Relaxed structures from a DFT study of these cases:
- the reaction O-H* + MoO2Cl2 → O-MoO2Cl* + HCl at a full inhibitor layer of (dimethylamino)trimethylsilane (bound by SiMe3(NMe2) + H* → SiC3H9* + C2H7N; 2.7 per nm²), less one molecule per cell, on amorphous Al2O3 with 7.2 OH per nm²
- MoO2Cl2 adsorbed on a full inhibitor layer of (dimethylamino)trimethylsilane (bound by SiMe3(NMe2) + H* → SiC3H9* + C2H7N; 2.7 per nm²), less one molecule per cell, on amorphous Al2O3 with 7.2 OH per nm²
- the reaction O-[C3H9Si]* + MoO2Cl2 → O-MoOCl2(O[C3H9Si])* at a full inhibitor layer of (dimethylamino)trimethylsilane (bound by SiMe3(NMe2) + H* → SiC3H9* + C2H7N; 2.7 per nm²), less one molecule per cell, on amorphous Al2O3 with 7.2 OH per nm²
- the reaction O-H* + MoO2Cl2 → O-MoO2Cl* + HCl at a full inhibitor layer of (dimethylamino)trimethylsilane (bound by SiMe3(NMe2) + H* → SiC3H9* + C2H7N; 2.7 per nm²) on amorphous Al2O3 with 7.2 OH per nm²
- MoO2Cl2 adsorbed on a full inhibitor layer of (dimethylamino)trimethylsilane (bound by SiMe3(NMe2) + H* → SiC3H9* + C2H7N; 2.7 per nm²) on amorphous Al2O3 with 7.2 OH per nm²
- the reaction O-[C3H9Si]* + MoO2Cl2 → O-MoOCl2(O[C3H9Si])* at a full inhibitor layer of (dimethylamino)trimethylsilane (bound by SiMe3(NMe2) + H* → SiC3H9* + C2H7N; 2.7 per nm²) on amorphous Al2O3 with 7.2 OH per nm²

They can include metastable forms and reference structures, such as a clean host or a free molecule. Learned potentials proposed many of the starting structures, and made any amorphous part.

A slab (Al36C6Cl2H30MoO63Si2), relaxed in r2SCAN+rVV10 with the first 52 atoms held:
140
Lattice="10.3634 0 0 -0.0736 10.699 0 0 0 27.5" pbc="T T F"
H 0.559 4.656 6
H 9.607 0.713 6.199
H 5.632 10.403 6.731
O 0.467 5.129 6.829
O 9.748 10.666 6.761
H 9.216 6.821 7.071
O 5.081 10.394 7.52
H 5.85 3.325 7.611
H 1.074 0.032 7.696
O 8.667 6.339 7.703
O 9.895 2.857 7.856
O 7.309 9.059 7.923
O 7.394 1.112 8.008
O 5.21 2.731 8.013
O 2.407 3.369 8.13
Al 9.449 4.684 8.081
Al 1.776 5.05 8.104
O 2.843 6.349 8.106
Al 8.641 10.293 8.097
O 1.708 0.529 8.281
Al 1.059 2.227 8.485
Al 5.694 1.061 8.626
O 7.882 4.029 8.639
O 9.609 8.793 8.656
Al 8.473 2.212 8.85
Al 5.698 9.097 8.78
Al 8.071 7.672 8.858
O 3.776 9.044 9.201
Al 3.864 3.176 9.336
O 0.419 4.942 9.326
O 9.387 0.712 9.424
Al 3.141 7.388 9.432
O 4.031 1.361 9.509
O 6.329 7.542 9.528
Al 2.936 10.63 9.5
O 5.972 10.427 9.972
Al 6.879 4.149 10.114
O 0.801 2.328 10.245
O 5.134 4.168 10.174
Al 10.305 8.272 10.16
O 1.593 7.613 10.329
O 9.011 7.104 10.36
O 7.605 2.534 10.503
O 2.728 4.054 10.619
Al 0.226 0.58 10.739
O 4.096 6.629 10.674
Al 0.954 4.024 10.781
O 1.936 10.629 10.955
O 7.274 5.504 11.122
Al 5.875 6.843 11.183
O 9.971 9.604 11.252
Al 4.009 4.947 11.604
Al 5.894 10.111 11.632
Al 8.888 5.922 11.703
O 10.071 4.559 11.96
Al 8.001 1.824 12.094
Al 1.994 7.273 12.076
O 9.715 1.31 12.2
O 6.377 8.444 12.19
O 4.389 10.538 12.455
O 6.858 0.566 12.582
O 2.478 5.65 12.574
O 5.244 5.968 12.622
O 0.301 7.462 12.701
Al 2.559 10.41 12.728
O 4.476 3.613 12.803
Al 10.09 9.161 12.903
O 2.761 8.515 13.06
O 7.58 3.135 13.162
O 2.269 1.471 13.273
O 8.626 5.939 13.508
O 0.884 10.244 13.548
Al 0.337 1.227 13.73
Al 3.472 2.57 13.782
Al 5.992 3.345 13.788
Al 9.705 4.356 13.844
Al 7.069 8.517 13.874
Al 5.348 0.268 13.984
O 8.818 8.619 13.955
Al 2.253 5.41 14.312
Al 5.134 6.166 14.32
O 0.195 2.887 14.377
O 5.028 1.925 14.476
Al 9.969 7.074 14.457
O 0.554 5.543 14.55
O 2.572 3.728 14.809
O 6.5 7.144 14.803
O 6.541 9.979 14.764
O 3.618 10.156 14.764
O 9.348 0.836 14.923
H 1.619 3.351 14.88
O 3.498 6.578 14.869
Al 2.846 8.359 14.906
O 6.008 4.72 14.951
Al 7.664 5.65 15.099
O 1.04 8.064 15.257
O 8.625 4.167 15.35
H 3.316 10.693 15.521
Al 7.946 10.672 15.712
Al 9.203 2.504 15.788
O 8.869 6.785 15.933
H 0.851 8.267 16.185
O 7.565 1.622 16.294
H 8.547 7.64 16.294
H 5.559 4.019 16.563
O 3.272 8.471 16.696
O 8.405 9.42 16.805
H 6.929 1.898 16.965
O 10.157 2.512 17.211
H 0.656 5.514 17.171
O 3.145 0.479 17.355
H 2.176 4.604 17.351
O 5.52 10.007 17.56
Cl 5.316 3.513 17.746
Mo 3.865 9.741 17.829
C 1.26 4.918 17.861
H 0.743 9.905 17.98
H 0.567 8.127 18.173
Si 8.752 9.329 18.417
Si 0.28 3.434 18.462
C 0.244 9.107 18.544
H 8.444 4.556 18.709
H 1.556 5.557 18.698
H 8.243 6.915 18.658
H 8.814 1.056 18.826
H 6.806 7.9 18.972
H 2.26 2.094 19.078
C 7.886 7.837 19.122
C 8.336 0.194 19.298
H 7.255 0.343 19.281
C 9.144 4.065 19.391
C 1.353 2.413 19.596
H 0.595 9.173 19.576
H 0.83 1.515 19.935
H 8.603 3.253 19.884
Cl 3.577 9.259 20.024
H 9.42 4.793 20.159
H 8.067 7.747 20.196
H 8.655 0.166 20.343
H 1.65 2.98 20.482

A slab (Al36C6ClH29MoO63Si2), relaxed in r2SCAN+rVV10 with the first 52 atoms held:
138
Lattice="10.3634 0 0 -0.0736 10.699 0 0 0 27.5" pbc="T T F"
H 0.559 4.656 6
H 9.607 0.713 6.199
H 5.632 10.403 6.731
O 0.467 5.129 6.829
O 9.748 10.666 6.761
H 9.216 6.821 7.071
O 5.081 10.394 7.52
H 5.85 3.325 7.611
H 1.074 0.032 7.696
O 8.667 6.339 7.703
O 9.895 2.857 7.856
O 7.309 9.059 7.923
O 7.394 1.112 8.008
O 5.21 2.731 8.013
O 2.407 3.369 8.13
Al 9.449 4.684 8.081
Al 1.776 5.05 8.104
O 2.843 6.349 8.106
Al 8.641 10.293 8.097
O 1.708 0.529 8.281
Al 1.059 2.227 8.485
Al 5.694 1.061 8.626
O 7.882 4.029 8.639
O 9.609 8.793 8.656
Al 8.473 2.212 8.85
Al 5.698 9.097 8.78
Al 8.071 7.672 8.858
O 3.776 9.044 9.201
Al 3.864 3.176 9.336
O 0.419 4.942 9.326
O 9.387 0.712 9.424
Al 3.141 7.388 9.432
O 4.031 1.361 9.509
O 6.329 7.542 9.528
Al 2.936 10.63 9.5
O 5.972 10.427 9.972
Al 6.879 4.149 10.114
O 0.801 2.328 10.245
O 5.134 4.168 10.174
Al 10.305 8.272 10.16
O 1.593 7.613 10.329
O 9.011 7.104 10.36
O 7.605 2.534 10.503
O 2.728 4.054 10.619
Al 0.226 0.58 10.739
O 4.096 6.629 10.674
Al 0.954 4.024 10.781
O 1.936 10.629 10.955
O 7.274 5.504 11.122
Al 5.875 6.843 11.183
O 9.971 9.604 11.252
Al 4.009 4.947 11.604
Al 5.877 10.118 11.638
Al 8.889 5.923 11.707
O 10.072 4.557 11.958
Al 8.004 1.819 12.095
Al 2.001 7.276 12.078
O 9.724 1.31 12.203
O 6.378 8.457 12.188
O 4.382 10.54 12.509
O 6.861 0.558 12.583
O 2.479 5.649 12.566
O 5.235 5.973 12.616
O 0.305 7.455 12.689
Al 2.546 10.412 12.683
O 4.494 3.602 12.812
Al 10.106 9.152 12.901
O 2.756 8.539 13.062
O 7.599 3.117 13.177
O 2.302 1.446 13.299
O 8.64 5.939 13.514
O 0.895 10.247 13.532
Al 0.362 1.232 13.724
Al 3.506 2.553 13.799
Al 6.014 3.345 13.819
Al 9.713 4.363 13.842
Al 7.092 8.526 13.866
Al 5.389 0.244 14.025
O 8.841 8.623 13.963
Al 2.269 5.396 14.303
Al 5.163 6.155 14.322
O 0.224 2.897 14.363
O 5.053 1.907 14.502
O 0.571 5.545 14.549
Al 9.971 7.068 14.458
H 1.621 3.343 14.847
O 2.584 3.715 14.806
O 3.512 6.567 14.849
O 6.521 7.157 14.77
O 6.629 9.994 14.791
O 9.405 0.85 14.941
O 6.046 4.729 14.931
Al 2.865 8.331 14.902
O 3.872 9.976 14.93
Al 7.657 5.643 15.118
O 1.037 8.076 15.225
O 8.654 4.167 15.355
Al 8.029 10.661 15.725
Al 9.244 2.519 15.787
O 8.877 6.774 15.941
H 3.917 10.212 15.869
H 0.836 8.342 16.133
O 7.619 1.61 16.328
H 8.56 7.607 16.345
O 3.147 8.355 16.735
O 8.502 9.459 16.866
H 7.057 1.829 17.073
H 0.657 5.578 17.142
O 10.201 2.545 17.215
H 2.157 4.682 17.461
O 5.536 7.007 17.532
O 5.346 9.753 17.754
H 0.776 10.666 17.767
C 1.205 5.005 17.894
Mo 4.491 8.287 17.926
H 1.084 8.931 18.049
Si 9.047 9.508 18.425
C 0.529 9.808 18.399
Si 0.184 3.535 18.46
H 8.353 4.701 18.483
H 1.432 5.67 18.733
H 9.251 7.06 18.685
H 8.568 1.152 18.931
C 8.958 4.17 19.223
H 7.655 7.592 19.205
C 8.716 7.854 19.211
H 7.193 0.093 19.312
H 2.062 2.154 19.307
C 8.28 0.189 19.355
H 0.909 10.02 19.402
H 8.356 3.354 19.63
C 1.156 2.584 19.741
H 9.152 4.87 20.04
Cl 3.715 8.05 20.045
H 0.567 1.765 20.158
H 9.059 7.845 20.249
H 8.577 0.192 20.407
H 1.459 3.231 20.569

A slab (Al36C6H30O61Si2), relaxed in r2SCAN+rVV10 with the first 52 atoms held:
135
Lattice="10.3634 0 0 -0.0736 10.699 0 0 0 27.5" pbc="T T F"
H 0.559 4.656 6
H 9.607 0.713 6.199
H 5.632 10.403 6.731
O 0.467 5.129 6.829
O 9.748 10.666 6.761
H 9.216 6.821 7.071
O 5.081 10.394 7.52
H 5.85 3.325 7.611
H 1.074 0.032 7.696
O 8.667 6.339 7.703
O 9.895 2.857 7.856
O 7.309 9.059 7.923
O 7.394 1.112 8.008
O 5.21 2.731 8.013
O 2.407 3.369 8.13
Al 9.449 4.684 8.081
Al 1.776 5.05 8.104
O 2.843 6.349 8.106
Al 8.641 10.293 8.097
O 1.708 0.529 8.281
Al 1.059 2.227 8.485
Al 5.694 1.061 8.626
O 7.882 4.029 8.639
O 9.609 8.793 8.656
Al 8.473 2.212 8.85
Al 5.698 9.097 8.78
Al 8.071 7.672 8.858
O 3.776 9.044 9.201
Al 3.864 3.176 9.336
O 0.419 4.942 9.326
O 9.387 0.712 9.424
Al 3.141 7.388 9.432
O 4.031 1.361 9.509
O 6.329 7.542 9.528
Al 2.936 10.63 9.5
O 5.972 10.427 9.972
Al 6.879 4.149 10.114
O 0.801 2.328 10.245
O 5.134 4.168 10.174
Al 10.305 8.272 10.16
O 1.593 7.613 10.329
O 9.011 7.104 10.36
O 7.605 2.534 10.503
O 2.728 4.054 10.619
Al 0.226 0.58 10.739
O 4.096 6.629 10.674
Al 0.954 4.024 10.781
O 1.936 10.629 10.955
O 7.274 5.504 11.122
Al 5.875 6.843 11.183
O 9.971 9.604 11.252
Al 4.009 4.947 11.604
Al 5.878 10.122 11.641
Al 8.893 5.927 11.702
O 10.065 4.551 11.953
Al 8.006 1.817 12.091
Al 1.994 7.276 12.082
O 9.727 1.312 12.204
O 6.37 8.455 12.197
O 4.379 10.545 12.5
O 6.87 0.558 12.58
O 2.48 5.651 12.568
O 5.236 5.975 12.62
O 0.281 7.435 12.668
Al 2.546 10.395 12.687
O 4.495 3.599 12.803
Al 10.098 9.138 12.902
O 2.746 8.53 13.073
O 7.608 3.121 13.176
O 2.299 1.437 13.299
O 8.624 5.928 13.507
O 0.889 10.236 13.527
Al 0.375 1.221 13.717
Al 3.507 2.546 13.789
Al 6.013 3.342 13.807
Al 9.699 4.342 13.824
Al 7.072 8.522 13.878
Al 5.357 0.234 14.039
O 8.823 8.612 13.963
Al 2.26 5.395 14.303
Al 5.143 6.158 14.324
O 0.22 2.886 14.361
Al 9.958 7.045 14.448
O 5.059 1.913 14.497
O 0.556 5.521 14.535
H 1.622 3.336 14.834
O 2.582 3.709 14.793
O 6.502 7.154 14.805
O 6.623 10.004 14.791
O 6.036 4.726 14.928
O 3.499 6.552 14.881
Al 2.851 8.343 14.947
O 3.888 9.999 14.909
O 9.43 0.836 14.952
Al 7.652 5.624 15.09
O 0.988 8.043 15.189
O 8.651 4.155 15.353
Al 8.037 10.662 15.701
Al 9.269 2.515 15.781
O 8.86 6.751 15.94
H 3.906 10.077 15.88
H 0.82 8.369 16.083
O 7.645 1.611 16.329
H 8.538 7.604 16.291
O 3.059 8.601 16.693
O 8.405 9.441 16.859
H 0.968 5.513 17.041
H 7.086 1.868 17.063
O 10.22 2.564 17.216
H 2.93 7.876 17.305
H 2.379 4.488 17.383
C 1.465 4.91 17.807
H 8.661 4.993 18.307
H 0.057 7.629 18.297
Si 0.298 3.57 18.412
Si 8.564 9.247 18.485
H 0.687 9.283 18.454
H 1.75 5.572 18.631
H 7.435 7.037 18.571
H 6.276 8.354 18.78
C 10.281 8.589 18.807
H 8.995 0.96 18.899
C 7.281 8.011 19.041
C 9.141 4.419 19.105
C 8.368 0.183 19.343
H 7.322 0.498 19.267
H 2.023 2.053 19.332
H 8.416 3.698 19.493
C 1.165 2.589 19.746
H 9.382 5.116 19.912
H 0.096 8.414 19.871
H 7.311 7.855 20.123
H 0.502 1.848 20.199
H 8.607 0.12 20.408
H 1.532 3.239 20.544

A slab (Al36C6Cl2H30MoO63Si2), relaxed in r2SCAN+rVV10 with the first 52 atoms held:
140
Lattice="10.3634 0 0 -0.0736 10.699 0 0 0 27.5" pbc="T T F"
H 0.559 4.656 6
H 9.607 0.713 6.199
H 5.632 10.403 6.731
O 0.467 5.129 6.829
O 9.748 10.666 6.761
H 9.216 6.821 7.071
O 5.081 10.394 7.52
H 5.85 3.325 7.611
H 1.074 0.032 7.696
O 8.667 6.339 7.703
O 9.895 2.857 7.856
O 7.309 9.059 7.923
O 7.394 1.112 8.008
O 5.21 2.731 8.013
O 2.407 3.369 8.13
Al 9.449 4.684 8.081
Al 1.776 5.05 8.104
O 2.843 6.349 8.106
Al 8.641 10.293 8.097
O 1.708 0.529 8.281
Al 1.059 2.227 8.485
Al 5.694 1.061 8.626
O 7.882 4.029 8.639
O 9.609 8.793 8.656
Al 8.473 2.212 8.85
Al 5.698 9.097 8.78
Al 8.071 7.672 8.858
O 3.776 9.044 9.201
Al 3.864 3.176 9.336
O 0.419 4.942 9.326
O 9.387 0.712 9.424
Al 3.141 7.388 9.432
O 4.031 1.361 9.509
O 6.329 7.542 9.528
Al 2.936 10.63 9.5
O 5.972 10.427 9.972
Al 6.879 4.149 10.114
O 0.801 2.328 10.245
O 5.134 4.168 10.174
Al 10.305 8.272 10.16
O 1.593 7.613 10.329
O 9.011 7.104 10.36
O 7.605 2.534 10.503
O 2.728 4.054 10.619
Al 0.226 0.58 10.739
O 4.096 6.629 10.674
Al 0.954 4.024 10.781
O 1.936 10.629 10.955
O 7.274 5.504 11.122
Al 5.875 6.843 11.183
O 9.971 9.604 11.252
Al 4.009 4.947 11.604
Al 5.886 10.119 11.634
Al 8.892 5.932 11.704
O 10.07 4.56 11.964
Al 8.015 1.814 12.096
Al 1.988 7.283 12.078
O 9.736 1.31 12.215
O 6.375 8.449 12.185
O 4.381 10.549 12.467
O 6.875 0.555 12.576
O 2.464 5.653 12.556
O 5.238 5.971 12.618
O 0.278 7.445 12.682
Al 2.551 10.404 12.69
O 4.474 3.609 12.824
Al 10.096 9.153 12.905
O 2.755 8.527 13.059
O 2.28 1.471 13.243
O 7.607 3.102 13.207
O 8.629 5.941 13.515
O 0.898 10.238 13.531
Al 0.393 1.219 13.744
Al 3.486 2.544 13.811
Al 5.999 3.341 13.809
Al 9.708 4.375 13.835
Al 7.067 8.519 13.863
Al 5.335 0.239 14.011
O 8.819 8.634 13.977
Al 2.259 5.407 14.286
Al 5.138 6.152 14.32
O 0.157 2.884 14.385
O 5.047 1.91 14.492
Al 9.966 7.072 14.466
O 0.561 5.54 14.567
O 2.575 3.734 14.805
O 6.499 7.154 14.792
O 3.832 10.032 14.844
O 6.574 9.985 14.767
O 9.369 0.815 14.929
H 1.648 3.346 14.905
O 6.038 4.728 14.929
O 3.496 6.55 14.863
Al 2.869 8.353 14.934
Al 7.641 5.653 15.092
O 0.999 8.073 15.196
O 8.643 4.193 15.375
Al 9.138 2.504 15.66
Al 7.967 10.662 15.679
H 3.728 10.269 15.783
O 8.857 6.779 15.947
H 0.815 8.508 16.039
O 7.545 1.646 16.215
H 8.54 7.62 16.325
Cl 1.94 0.973 16.412
O 3.156 8.57 16.664
H 6.879 1.934 16.841
O 8.251 9.518 16.938
O 10.025 2.5 17.23
H 0.829 5.69 17.214
H 2.929 7.865 17.269
H 5.46 8.16 17.504
H 6.716 6.956 17.836
H 8.537 4.754 18.118
H 5.789 0.327 18.212
C 1.112 6.048 18.209
H 0.907 7.121 18.242
C 6.257 7.879 18.2
Mo 1.044 2.179 18.321
H 2.186 5.894 18.352
Si 7.488 9.273 18.381
Cl 3.278 2.883 18.473
C 6.615 0.106 18.897
H 7.264 0.984 18.969
C 8.692 5.083 19.149
O 0.754 0.816 19.244
H 5.788 7.648 19.162
H 8.23 6.064 19.267
H 9.454 8.089 19.285
O 0.639 3.544 19.492
Si 0.148 5.15 19.525
C 8.791 8.875 19.654
H 8.183 4.386 19.819
H 9.409 9.751 19.86
H 6.089 10.657 19.881
H 8.351 8.532 20.594
C 0.521 5.786 21.226
H 0.248 6.84 21.316
H 1.586 5.693 21.448
H -0.031 5.227 21.984

A slab (Al36C6Cl2H30MoO63Si2), relaxed in r2SCAN+rVV10 with the first 52 atoms held:
140
Lattice="10.3634 0 0 -0.0736 10.699 0 0 0 27.5" pbc="T T F"
H 0.559 4.656 6
H 9.607 0.713 6.199
H 5.632 10.403 6.731
O 0.467 5.129 6.829
O 9.748 10.666 6.761
H 9.216 6.821 7.071
O 5.081 10.394 7.52
H 5.85 3.325 7.611
H 1.074 0.032 7.696
O 8.667 6.339 7.703
O 9.895 2.857 7.856
O 7.309 9.059 7.923
O 7.394 1.112 8.008
O 5.21 2.731 8.013
O 2.407 3.369 8.13
Al 9.449 4.684 8.081
Al 1.776 5.05 8.104
O 2.843 6.349 8.106
Al 8.641 10.293 8.097
O 1.708 0.529 8.281
Al 1.059 2.227 8.485
Al 5.694 1.061 8.626
O 7.882 4.029 8.639
O 9.609 8.793 8.656
Al 8.473 2.212 8.85
Al 5.698 9.097 8.78
Al 8.071 7.672 8.858
O 3.776 9.044 9.201
Al 3.864 3.176 9.336
O 0.419 4.942 9.326
O 9.387 0.712 9.424
Al 3.141 7.388 9.432
O 4.031 1.361 9.509
O 6.329 7.542 9.528
Al 2.936 10.63 9.5
O 5.972 10.427 9.972
Al 6.879 4.149 10.114
O 0.801 2.328 10.245
O 5.134 4.168 10.174
Al 10.305 8.272 10.16
O 1.593 7.613 10.329
O 9.011 7.104 10.36
O 7.605 2.534 10.503
O 2.728 4.054 10.619
Al 0.226 0.58 10.739
O 4.096 6.629 10.674
Al 0.954 4.024 10.781
O 1.936 10.629 10.955
O 7.274 5.504 11.122
Al 5.875 6.843 11.183
O 9.971 9.604 11.252
Al 4.009 4.947 11.604
Al 5.887 10.12 11.635
Al 8.892 5.932 11.704
O 10.07 4.56 11.964
Al 8.015 1.814 12.096
Al 1.989 7.284 12.078
O 9.736 1.311 12.215
O 6.374 8.449 12.186
O 4.382 10.549 12.468
O 6.876 0.554 12.576
O 2.464 5.653 12.555
O 5.238 5.972 12.617
O 0.279 7.446 12.682
Al 2.551 10.405 12.689
O 4.475 3.609 12.825
Al 10.096 9.154 12.905
O 2.756 8.527 13.059
O 2.281 1.471 13.242
O 7.607 3.102 13.206
O 8.629 5.941 13.515
O 0.898 10.239 13.53
Al 0.394 1.219 13.745
Al 3.486 2.544 13.812
Al 5.999 3.341 13.81
Al 9.707 4.375 13.834
Al 7.067 8.52 13.863
Al 5.335 0.238 14.013
O 8.819 8.633 13.976
Al 2.258 5.407 14.286
Al 5.139 6.151 14.32
O 0.159 2.885 14.386
O 5.047 1.91 14.492
Al 9.967 7.073 14.465
O 0.561 5.539 14.565
O 2.573 3.733 14.804
O 6.498 7.154 14.793
O 3.831 10.031 14.844
O 6.574 9.985 14.769
O 9.368 0.817 14.926
H 1.644 3.347 14.9
O 6.039 4.728 14.93
O 3.497 6.548 14.862
Al 2.87 8.352 14.934
Al 7.642 5.653 15.094
O 1 8.072 15.194
O 8.643 4.193 15.375
Al 9.14 2.504 15.662
Al 7.968 10.661 15.679
H 3.728 10.271 15.782
O 8.858 6.779 15.947
H 0.826 8.482 16.052
O 7.55 1.645 16.223
H 8.544 7.622 16.324
Cl 1.932 0.962 16.404
O 3.157 8.559 16.665
H 6.894 1.932 16.861
O 8.263 9.515 16.933
O 10.031 2.502 17.229
H 0.82 5.698 17.184
H 2.975 7.826 17.253
H 5.479 8.19 17.515
H 6.716 6.967 17.85
H 8.55 4.761 18.116
C 1.138 6.034 18.176
H 0.978 7.114 18.226
C 6.27 7.898 18.212
H 5.869 0.373 18.284
Mo 1.055 2.178 18.314
H 2.207 5.837 18.294
Si 7.526 9.27 18.39
Cl 3.295 2.869 18.453
C 6.704 0.117 18.945
H 7.381 0.974 19.014
C 8.716 5.08 19.148
O 0.761 0.821 19.244
H 5.798 7.676 19.174
H 9.492 8.048 19.233
H 8.247 6.056 19.283
O 0.663 3.546 19.486
Si 0.176 5.154 19.506
C 8.847 8.834 19.63
H 8.222 4.371 19.817
H 9.482 9.697 19.841
H 6.198 10.665 19.938
H 8.424 8.478 20.572
C 0.565 5.808 21.197
H 0.284 6.861 21.28
H 1.633 5.727 21.406
H 0.027 5.252 21.968
